Relaxed surfaces of Rb2Cd2BrCl5 (Pmc21)

Miller indices refer to the conventional cell with roughly a = 10.8 Å, b = 7.2 Å, c = 7.2 Å. A slab's termination, or an adsorbate's site, needn't be the most stable one. Unless it was free, the lattice is the bulk crystal's, which may come from another functional.

A (010) slab (4 Br, 8 Cd, 20 Cl and 8 Rb atoms), relaxed in r2SCAN+rVV10 with the first 16 atoms held:
40
Lattice="7.2235 0 0 0 10.7744 0 0 0 29.4802" pbc="T T F"
Br 0.066 0 12.702
Cd 7.215 2.768 12.948
Rb 3.341 5.387 12.883
Cd 7.215 8.007 12.948
Rb 3.827 0 13.09
Cl 7.197 5.387 13.202
Cl 2.177 2.566 14.368
Cl 2.177 8.209 14.368
Cl 5.788 2.566 15.112
Cl 5.788 8.209 15.112
Cl 3.585 5.387 16.278
Rb 0.216 0 16.39
Cd 3.603 2.768 16.533
Cd 3.603 8.007 16.533
Rb 6.953 5.387 16.597
Br 3.677 0 16.778
Cl 5.346 2.657 7.893
Cl 5.346 8.118 7.893
Rb 6.766 0 9.259
Rb 6.666 5.387 9.269
Cl 3.298 5.387 9.387
Cd 3.541 2.755 9.527
Cd 3.541 8.02 9.527
Br 3.123 0 9.601
Cl 1.201 2.894 10.599
Cl 1.201 7.88 10.599
Cl 4.945 2.825 11.685
Cl 4.945 7.949 11.685
Cl 1.334 2.825 17.795
Cl 1.334 7.949 17.795
Cl 4.813 2.894 18.881
Cl 4.813 7.88 18.881
Br 6.735 0 19.879
Cd 7.153 2.755 19.953
Cd 7.153 8.02 19.953
Cl 6.91 5.387 20.093
Rb 3.154 0 20.222
Rb 3.055 5.387 20.211
Cl 1.734 2.657 21.587
Cl 1.734 8.118 21.587

A (001) slab (4 Br, 8 Cd, 20 Cl and 8 Rb atoms), relaxed in r2SCAN+rVV10 with the first 16 atoms held:
40
Lattice="7.1624 0 0 0 10.7744 0 0 0 29.586" pbc="T T F"
Rb 5.438 5.387 12.726
Cd 1.789 2.768 12.988
Cl 2.043 5.387 12.97
Cd 1.789 8.007 12.988
Br 1.543 0 13.063
Rb 5.231 0 13.213
Cl 6.781 2.929 14.412
Cl 6.781 7.845 14.412
Cl 3.209 2.566 15.173
Cl 3.209 8.209 15.173
Rb 1.724 5.387 16.338
Cd 5.374 2.768 16.6
Cl 5.119 5.387 16.582
Cd 5.374 8.007 16.6
Br 5.619 0 16.674
Rb 1.931 0 16.824
Cl 3.57 2.642 7.919
Cl 3.57 8.132 7.919
Rb 2.214 5.387 9.211
Cl 5.587 5.387 9.391
Rb 2.292 0 9.515
Br 5.925 0 9.501
Cd 5.411 2.728 9.505
Cd 5.411 8.046 9.505
Cl 0.546 2.895 10.652
Cl 0.546 7.879 10.652
Cl 4.018 2.593 11.68
Cl 4.018 8.182 11.68
Cl 0.472 2.835 17.865
Cl 0.472 7.939 17.865
Cl 4.155 2.61 18.94
Cl 4.155 8.165 18.94
Cl 2.273 5.387 19.952
Rb 5.816 5.387 20.02
Cd 1.842 2.79 20.057
Cd 1.842 7.984 20.057
Br 2.126 0 20.324
Rb 5.778 0 20.418
Cl 7.155 2.831 21.634
Cl 7.155 7.944 21.634

A (210) slab (6 Br, 12 Cd, 30 Cl and 12 Rb atoms), relaxed in r2SCAN+rVV10 with the first 22 atoms held:
60
Lattice="7.2235 0 0 0 17.9245 0 0 0 28.5726" pbc="T T F"
Cl 2.177 2.37 12.012
Cl 5.788 10.583 12.255
Cl 5.788 1.775 12.46
Br 0.066 5.243 13.061
Cd 3.603 0.518 13.152
Rb 3.341 14.061 13.17
Rb 3.827 4.933 13.295
Cd 3.603 9.57 13.27
Cl 7.197 13.806 13.362
Cl 1.416 17.221 13.869
Cl 1.416 8.542 14.245
Cl 5.027 16.612 14.327
Cl 5.027 7.932 14.704
Cl 3.585 11.348 15.211
Rb 0.216 2.296 15.278
Cd 7.215 15.584 15.302
Cd 7.215 6.711 15.421
Rb 6.953 11.092 15.403
Br 3.677 1.985 15.511
Cl 2.177 5.454 16.113
Cl 2.177 14.57 16.317
Cl 5.788 4.859 16.561
Cl 3.931 16.571 7.265
Cl 4.032 7.628 7.363
Br 0.107 10.685 8.842
Rb 3.453 1.527 8.857
Rb 3.807 10.513 8.967
Cl 0.045 1.482 9.104
Cd 3.456 6.083 9.063
Cd 3.471 15.186 9.118
Cl 1.158 5.179 9.378
Cl 1.227 14.321 9.759
Cl 4.864 4.272 10.022
Cl 4.938 13.512 10.227
Cd 0.011 3.286 10.841
Cd 0.025 12.304 10.948
Cl 3.577 16.966 10.999
Rb 0.119 8.013 11.069
Br 3.652 7.728 11.215
Rb 6.931 16.849 11.174
Cl 2.245 11.239 11.818
Cl 5.857 13.914 16.755
Rb 3.319 8.305 17.399
Br 0.041 17.425 17.358
Rb 3.731 17.141 17.504
Cl 7.189 8.187 17.574
Cd 3.636 12.849 17.624
Cd 3.623 3.943 17.731
Cl 1.326 11.641 18.345
Cl 1.252 2.957 18.551
Cl 4.839 10.832 18.813
Cl 4.77 2.05 19.195
Cd 7.068 1.146 19.51
Cl 3.657 5.747 19.468
Cd 7.082 9.967 19.455
Rb 0.196 14.64 19.606
Rb 7.064 5.702 19.715
Br 3.719 14.468 19.731
Cl 0.42 17.525 21.21
Cl 0.32 8.582 21.308

A (201) slab (6 Br, 12 Cd, 30 Cl and 12 Rb atoms), relaxed in r2SCAN+rVV10 with the first 22 atoms held:
60
Lattice="7.1624 0 0 0 18.0222 0 0 0 29.0191" pbc="T T F"
Cl 0.381 8.069 12.268
Cl 3.953 8.897 12.432
Cl 3.953 17.755 12.637
Rb 1.724 5.248 13.231
Cd 1.789 0.997 13.328
Cl 5.119 5.444 13.377
Cd 1.789 9.919 13.447
Br 5.619 14.529 13.432
Rb 1.931 14.649 13.522
Cl 6.781 2.235 14.05
Cl 6.781 10.965 14.428
Cl 3.209 11.792 14.591
Cl 3.209 2.628 14.796
Rb 5.438 8.144 15.39
Cd 5.374 3.892 15.487
Cl 2.043 8.339 15.536
Cd 5.374 12.814 15.606
Br 1.543 17.424 15.591
Rb 5.231 17.544 15.681
Cl 0.381 5.13 16.209
Cl 0.381 13.86 16.587
Cl 3.953 14.687 16.751
Cl 2.114 2.774 7.451
Cl 2.901 11.854 7.88
Rb 1.916 17.892 9.039
Br 5.579 8.884 9.115
Cd 1.696 4.239 9.25
Cl 5.314 17.924 9.207
Rb 1.97 8.975 9.287
Cd 1.671 13.337 9.267
Cl 6.648 14.429 9.406
Cl 6.631 5.116 9.929
Cl 3.121 6.022 10.23
Cl 3.193 14.994 10.421
Cd 5.412 7.156 11.106
Cd 5.445 16.217 11.051
Cl 1.94 2.532 11.208
Rb 5.276 2.451 11.24
Rb 5.061 11.785 11.236
Br 1.369 11.693 11.381
Cl 0.488 17.247 11.928
Cl 4.042 5.598 16.948
Cl 4.993 11.184 17.612
Br 5.517 2.284 17.731
Rb 1.799 2.367 17.66
Rb 1.588 11.048 17.682
Cd 1.847 6.685 17.78
Cd 1.826 15.579 17.967
Cl 6.754 7.88 18.415
Cl 6.653 16.705 18.782
Cl 2.991 17.642 19.132
Cl 3.078 8.48 19.411
Cd 5.273 9.552 19.577
Rb 5.498 13.773 19.677
Cd 5.254 0.476 19.771
Br 1.72 4.977 19.824
Cl 2.005 13.867 19.767
Rb 5.36 5.002 19.957
Cl 6.492 10.949 21.05
Cl 5.564 2.021 21.531

A (111) slab (6 Br, 12 Cd, 30 Cl and 12 Rb atoms), relaxed in r2SCAN+rVV10 with the first 23 atoms held:
60
Lattice="10.1724 0 0 5.043 11.9145 0 0 0 29.5997" pbc="T T F"
Cl 3.672 2.089 12.549
Rb 6.642 8.093 12.451
Rb 11.53 8.007 12.632
Cl 6.403 4.613 12.96
Cd 3.864 4.53 13.515
Cd 8.947 4.529 13.518
Cl 9.459 10.437 13.496
Cl 13.474 10.766 13.651
Cl 11.499 4.485 14.083
Rb 6.288 1.174 14.489
Rb 1.108 1.133 14.574
Br 4.09 7.085 14.586
Br 8.827 6.935 14.905
Cl 6.403 9.911 15.461
Cl 8.431 3.297 15.749
Cl 4.416 3.625 15.905
Cd 8.947 9.534 15.881
Cd 14.036 9.536 15.878
Cl 11.499 9.125 16.274
Cl 4.071 0.071 16.824
Rb 11.772 5.922 17.05
Cl 13.844 11.832 17.149
Rb 6.487 5.836 17.231
Cl 8.895 4.656 7.777
Cl 12.021 6.284 7.914
Rb 6.296 10.413 8.389
Cd 9.564 6.681 8.869
Cl 3.39 0.872 9.001
Cl 9.315 0.875 8.975
Cl 6.228 6.925 9.051
Cd 3.813 6.923 9.242
Br 9.35 9.14 9.551
Rb 11.384 3.176 9.86
Rb 6.831 3.279 9.883
Br 13.423 9.332 10.039
Cl 6.388 0.33 11.14
Cl 3.214 5.437 11.177
Cd 8.924 11.767 11.226
Cd 13.98 11.772 11.245
Cl 9.436 5.818 11.31
Cl 6.379 11.17 11.626
Cl 9.223 2.276 12.275
Cl 1.365 2.489 17.614
Cl 4.393 8.229 18.053
Cd 3.85 2.281 18.17
Cd 8.979 2.337 18.162
Cl 8.233 8.792 18.315
Cl 6.38 2.643 18.425
Br 9.277 4.932 19.172
Rb 11.524 11.073 19.365
Rb 6.18 11.231 19.355
Br 3.633 5.016 19.948
Cd 8.92 7.309 20.231
Cl 3.846 1.141 20.397
Cl 8.943 1.377 20.477
Cd 3.989 7.5 20.49
Cl 11.185 8.027 20.723
Cl 6.714 6.898 21.27
Rb 6.51 3.483 21.415
Cl 14.25 9.661 21.478

A (100) slab (2 Br, 4 Cd, 10 Cl and 4 Rb atoms), relaxed in r2SCAN+rVV10 with the first 10 atoms held:
20
Lattice="7.1624 0 0 0 7.2235 0 0 0 24.1085" pbc="T T F"
Cl 3.209 2.177 10.516
Cl 3.953 5.788 10.516
Cd 5.374 3.603 10.718
Cd 1.789 7.215 10.718
Cl 6.781 1.416 10.879
Cl 0.381 5.027 10.879
Rb 1.724 3.341 13.337
Cl 5.119 3.585 13.337
Rb 5.438 6.953 13.337
Cl 2.043 7.197 13.337
Br 1.665 0.058 7.935
Br 5.497 3.67 7.935
Rb 5.34 0.186 8.193
Rb 1.822 3.798 8.193
Cl 6.867 1.466 15.877
Cd 5.322 3.568 15.91
Cl 0.296 5.077 15.877
Cd 1.841 7.18 15.91
Cl 3.216 2.138 16.271
Cl 3.946 5.75 16.271

A (101) slab (4 Br, 8 Cd, 20 Cl and 8 Rb atoms), relaxed in r2SCAN+rVV10 with the first 12 atoms held:
40
Lattice="7.1624 0 0 0 12.9717 0 0 0 28.361" pbc="T T F"
Cd 5.374 12.35 12.626
Cd 1.789 5.741 12.708
Cl 0.381 0.306 13.719
Rb 5.438 3.42 13.95
Cl 6.781 6.4 13.981
Cl 2.043 3.556 14.152
Br 5.619 10.093 14.229
Cl 3.209 7.126 14.411
Rb 1.931 10.176 14.354
Cl 3.953 0.428 14.554
Cd 1.789 1.39 15.626
Cd 5.374 7.752 15.708
Cl 5.015 2.904 7.709
Rb 5.097 12.519 8.181
Cl 1.644 12.468 8.274
Cl 3.858 9.431 8.514
Cd 1.904 10.388 9.666
Cd 5.414 3.761 9.868
Cl 6.73 11.16 10.739
Cl 0.471 4.338 10.86
Rb 1.718 1.329 10.975
Cl 5.102 1.509 11.135
Br 1.444 8.068 11.207
Rb 5.081 8.287 11.331
Cl 4.018 5.165 11.379
Cl 3.179 11.434 11.676
Cl 6.748 2.234 16.62
Rb 1.594 5.33 16.926
Cl 0.471 8.379 16.984
Cl 5.06 5.516 17.091
Br 1.507 12.12 17.205
Rb 5.181 12.332 17.347
Cl 3.19 2.506 17.511
Cl 4.096 9.174 17.563
Cd 1.853 9.754 18.533
Cd 5.522 3.379 18.608
Cl 0.351 4.306 19.731
Rb 1.573 1.203 20.173
Br 5.182 1.292 20.211
Cl 1.549 10.692 20.675

A (110) slab (4 Br, 8 Cd, 20 Cl and 8 Rb atoms), relaxed in r2SCAN+rVV10 with the first 12 atoms held:
40
Lattice="7.2235 0 0 0 12.9378 0 0 0 27.5658" pbc="T T F"
Cd 7.215 1.712 12
Cd 3.603 8.303 12.086
Cl 2.177 1.094 13.295
Br 0.066 4.153 13.328
Cl 1.416 7.658 13.347
Cl 3.585 10.625 13.323
Rb 6.953 10.448 13.589
Rb 3.827 3.938 13.651
Cl 5.788 0.682 13.915
Cl 5.027 7.236 13.982
Cd 3.603 12.665 14.986
Cd 7.215 6.322 15.065
Cl 5.031 4.443 7.635
Cl 5.636 11.086 7.839
Cd 3.5 3.71 9.268
Cd 7.222 10.27 9.376
Cl 1.347 2.643 9.787
Cl 2.219 9.353 9.908
Rb 6.872 5.636 10.186
Rb 3.73 12.303 10.416
Cl 4.994 2.363 10.88
Br 3.21 5.856 10.857
Cl 5.839 8.717 10.893
Cl 0.2 12.297 10.949
Cl 1.427 11.821 16.114
Cl 2.147 5.391 16.159
Rb 0.274 2.019 16.507
Rb 3.312 8.449 16.556
Br 3.817 1.907 16.671
Cl 7.062 8.389 16.678
Cl 4.93 11.19 16.721
Cl 5.902 4.819 16.806
Cd 7.175 10.78 17.974
Cd 3.649 4.438 18.052
Rb 0.469 6.424 19.253
Cl 4.03 6.545 19.315
Cl 1.706 9.677 19.343
Rb 3.111 12.769 19.268
Cl 1.901 3.31 19.384
Br 6.747 12.936 19.418

A (102) slab (6 Br, 12 Cd, 30 Cl and 12 Rb atoms), relaxed in r2SCAN+rVV10 with the first 24 atoms held:
60
Lattice="7.1624 0 0 0 22.7272 0 0 0 27.1298" pbc="T T F"
Br 1.543 2.317 11.982
Br 5.619 13.68 11.982
Rb 5.231 2.364 12.124
Rb 1.931 13.728 12.124
Cl 6.781 5.523 12.331
Cl 0.381 16.887 12.331
Cd 5.374 11.032 12.791
Cd 1.789 22.396 12.791
Cl 3.209 5.42 13.168
Cl 3.953 16.784 13.168
Rb 1.724 8.466 13.376
Rb 5.438 19.829 13.376
Cl 5.119 8.543 13.607
Cl 2.043 19.907 13.607
Cl 0.381 11.332 14.193
Cl 6.781 22.696 14.193
Cd 5.374 6.065 14.456
Cd 1.789 17.429 14.456
Cl 3.209 0.555 14.799
Cl 3.953 11.918 14.799
Br 5.619 3.465 15.406
Br 1.543 14.828 15.406
Rb 1.931 3.512 15.549
Rb 5.231 14.876 15.549
Cl 3.588 9.503 7.97
Cl 3.575 20.866 7.97
Br 5.939 1.251 8.691
Br 1.223 12.614 8.691
Rb 2.325 1.071 8.791
Rb 4.838 12.435 8.791
Cd 1.713 10.128 9.423
Cd 5.449 21.491 9.423
Cl 3.509 4.224 9.514
Cl 3.653 15.588 9.514
Rb 4.945 7.322 10.084
Rb 2.218 18.685 10.084
Cl 1.601 7.411 10.156
Cl 5.561 18.774 10.156
Cl 6.606 10.081 10.684
Cl 0.556 21.444 10.684
Cd 1.795 4.994 11.073
Cd 5.368 16.358 11.073
Cl 3.145 10.758 11.508
Cl 4.017 22.122 11.508
Cl 0.407 6.65 15.661
Cl 6.755 18.014 15.661
Cd 5.44 0.807 16.178
Cd 1.723 12.171 16.178
Cl 3.963 6.413 16.787
Cl 3.199 17.777 16.787
Rb 5.814 9.542 16.96
Cl 2.473 9.798 16.952
Rb 1.348 20.906 16.96
Cl 4.689 21.161 16.952
Cl 0.166 1.154 17.679
Cd 1.897 7.424 17.657
Cl 6.997 12.518 17.679
Cd 5.265 18.788 17.657
Cl 0.241 7.622 19.311
Cl 6.922 18.986 19.311

A (011) slab (6 Br, 12 Cd, 30 Cl and 12 Rb atoms), relaxed in r2SCAN+rVV10 with the first 20 atoms held:
60
Lattice="10.1724 0 0 0 10.7744 0 0 0 29.4124" pbc="T T F"
Cl 1.36 2.929 13.036
Cl 1.36 7.845 13.036
Cl 4.071 5.387 13.383
Br 9.219 0 13.452
Cd 3.904 2.768 13.577
Cd 8.993 2.768 13.574
Cd 3.904 8.007 13.577
Cd 8.993 8.007 13.574
Cl 8.801 5.387 13.742
Br 3.784 0 13.804
Cl 6.456 2.566 14.107
Cl 6.456 8.209 14.107
Rb 1.245 5.387 15.887
Rb 6.238 5.387 15.981
Cl 9.545 2.566 16.121
Cl 3.388 2.929 16.12
Cl 3.388 7.845 16.12
Cl 9.545 8.209 16.121
Rb 6.729 0 16.176
Rb 1.444 0 16.376
Cl 6.41 3.076 7.818
Cl 6.41 7.699 7.818
Br 4.11 0 8.241
Cl 9.151 5.387 8.361
Br 8.788 0 8.467
Cd 3.951 2.747 8.535
Cd 8.876 2.769 8.543
Cd 3.951 8.027 8.535
Cd 8.876 8.005 8.543
Cl 3.674 5.387 8.562
Cl 1.333 2.598 8.691
Cl 1.333 8.177 8.691
Rb 6.321 5.387 10.659
Rb 1.216 5.387 10.812
Rb 1.542 0 10.898
Cl 4.418 2.566 11.035
Cl 8.412 2.868 11.042
Cl 8.412 7.906 11.042
Cl 4.418 8.208 11.035
Rb 6.507 0 11.189
Cl 6.475 2.874 18.115
Cl 6.475 7.9 18.115
Cl 9.102 5.387 18.333
Br 4.144 0 18.428
Cd 3.96 2.767 18.713
Cd 8.999 2.782 18.704
Cd 3.96 8.007 18.713
Cd 8.999 7.993 18.704
Br 9.012 0 18.839
Cl 3.746 5.387 18.773
Cl 1.401 2.604 19.11
Cl 1.401 8.171 19.11
Rb 6.442 5.387 20.656
Rb 1.066 5.387 20.849
Rb 1.811 0 20.983
Rb 6.481 0 21.001
Cl 4.303 2.545 21.242
Cl 8.674 2.992 21.222
Cl 8.674 7.783 21.222
Cl 4.303 8.229 21.242

A (211) slab (6 Br, 12 Cd, 30 Cl and 12 Rb atoms), relaxed in r2SCAN+rVV10 with the first 22 atoms held:
60
Lattice="10.1724 0 0 -0.0864 14.8175 0 0 0 26.8193" pbc="T T F"
Cl 9.459 7.084 11.473
Cl 4.329 14.678 11.648
Br 8.827 3.318 11.724
Cl 3.302 7.348 11.722
Cl 8.715 10.768 11.68
Cl 1.274 13.041 12.854
Cl 6.403 5.974 13.177
Rb 1.159 9.296 13.239
Rb 6.151 9.231 13.308
Rb 1.599 1.689 13.45
Cd 3.818 12.787 13.358
Cd 8.907 12.789 13.356
Cd 3.864 5.488 13.457
Cd 8.947 5.486 13.46
Rb 6.487 1.551 13.595
Cl 1.327 4.975 13.706
Cl 6.37 12.57 13.882
Cl 9.114 7.523 15.117
Cl 3.302 10.923 15.097
Br 9.219 0.067 15.167
Cl 4.416 3.592 15.171
Cl 9.459 11.187 15.346
Cl 9.169 3.565 8.041
Br 3.833 6.841 7.953
Cl 8.594 10.971 8.039
Cl 3.563 13.938 8.04
Cl 6.24 1.73 8.936
Cl 1.303 9.331 9.448
Cd 3.852 1.095 9.512
Rb 0.983 12.641 9.544
Rb 6.204 12.653 9.486
Cd 8.837 1.705 9.578
Rb 6.533 5.148 9.598
Cd 3.856 8.745 9.683
Cd 8.93 9.173 9.7
Rb 1.389 5.091 9.843
Cl 1.364 1.443 9.9
Cl 6.487 8.469 9.963
Cl 8.502 14.425 11.029
Cl 3.991 10.922 11.219
Br 4.055 3.534 11.42
Br 3.745 14.648 15.387
Cl 3.692 7.368 15.56
Cl 8.588 3.834 15.791
Cl 6.466 9.571 16.648
Rb 6.339 5.974 16.933
Cd 8.978 9.13 17.088
Cd 3.841 9.507 17.125
Cl 1.447 2.243 17.185
Rb 1.107 5.799 17.207
Rb 6.494 13.082 17.185
Cd 8.896 1.785 17.253
Rb 1.388 12.961 17.258
Cd 3.914 2.682 17.479
Cl 6.18 1.62 17.702
Cl 1.287 9.27 17.698
Cl 3.872 4.769 18.748
Cl 8.638 7.325 18.736
Cl 9.066 14.761 18.809
Br 4.085 11.345 18.916

A (120) slab (8 Br, 16 Cd, 40 Cl and 16 Rb atoms), relaxed in r2SCAN+rVV10 with the first 40 atoms held:
80
Lattice="7.2235 0 0 0 22.7079 0 0 0 30.5668" pbc="T T F"
Rb 3.827 19.84 12.019
Br 3.677 8.452 12.12
Cl 1.416 5.306 12.299
Cl 2.177 17.002 12.422
Cd 3.603 11.156 12.76
Cd 7.215 22.511 12.756
Cl 5.027 5.065 13.022
Cl 5.788 16.767 13.128
Cl 3.585 13.722 13.344
Rb 3.341 2.309 13.521
Rb 6.953 13.621 13.647
Cl 7.197 2.209 13.824
Cl 2.177 21.871 14.04
Cl 1.416 10.865 14.146
Cd 7.215 4.775 14.409
Cd 3.603 16.127 14.412
Cl 5.788 21.637 14.747
Cl 5.027 10.625 14.87
Br 0.066 7.479 15.048
Rb 0.216 18.799 15.15
Rb 3.827 7.356 15.417
Br 3.677 18.676 15.518
Cl 1.416 15.53 15.697
Cl 2.177 4.518 15.82
Cd 7.215 10.028 16.155
Cd 3.603 21.38 16.158
Cl 5.027 15.29 16.42
Cl 5.788 4.283 16.527
Cl 3.585 1.238 16.743
Rb 3.341 12.534 16.919
Rb 6.953 1.138 17.046
Cl 7.197 12.433 17.222
Cl 2.177 9.388 17.439
Cl 1.416 21.089 17.545
Cd 3.603 3.644 17.811
Cd 7.215 14.999 17.807
Cl 5.788 9.153 18.145
Cl 5.027 20.849 18.268
Br 0.066 17.703 18.447
Rb 0.216 6.315 18.548
Cl 5.812 12.817 7.856
Cl 5.46 1.362 7.956
Rb 6.741 21.181 8.585
Br 3.152 20.996 8.686
Cd 3.564 0.799 9.426
Cl 5.52 17.709 9.389
Cl 5.51 6.468 9.56
Cd 0.124 12.406 9.596
Cl 3.281 3.429 10.053
Rb 4.055 14.675 10.087
Rb 6.712 3.427 10.203
Cl 2.276 11.525 10.381
Cl 0.513 14.77 10.528
Cl 1.249 0.724 10.683
Cd 3.66 5.818 11.018
Cd 7.212 17.262 11.076
Cl 5.84 11.481 11.461
Cl 4.969 0.259 11.561
Rb 7.214 8.416 11.729
Br 0.19 19.938 11.699
Rb 3.602 17.739 18.837
Br 3.801 6.217 18.868
Cl 1.357 3.188 19.005
Cl 2.228 14.673 19.106
Cd 3.6 8.893 19.491
Cd 0.048 20.337 19.549
Cl 4.86 2.723 19.884
Cl 4.124 11.384 20.039
Cl 5.888 14.63 20.186
Rb 3.1 0.02 20.363
Cl 6.892 0.018 20.514
Rb 0.443 11.48 20.48
Cd 3.736 13.749 20.971
Cl 1.898 19.687 21.006
Cd 7.175 2.648 21.141
Cl 1.908 8.446 21.178
Br 6.763 5.159 21.881
Rb 3.13 4.973 21.982
Cl 1.849 2.085 22.611
Cl 2.2 13.337 22.711
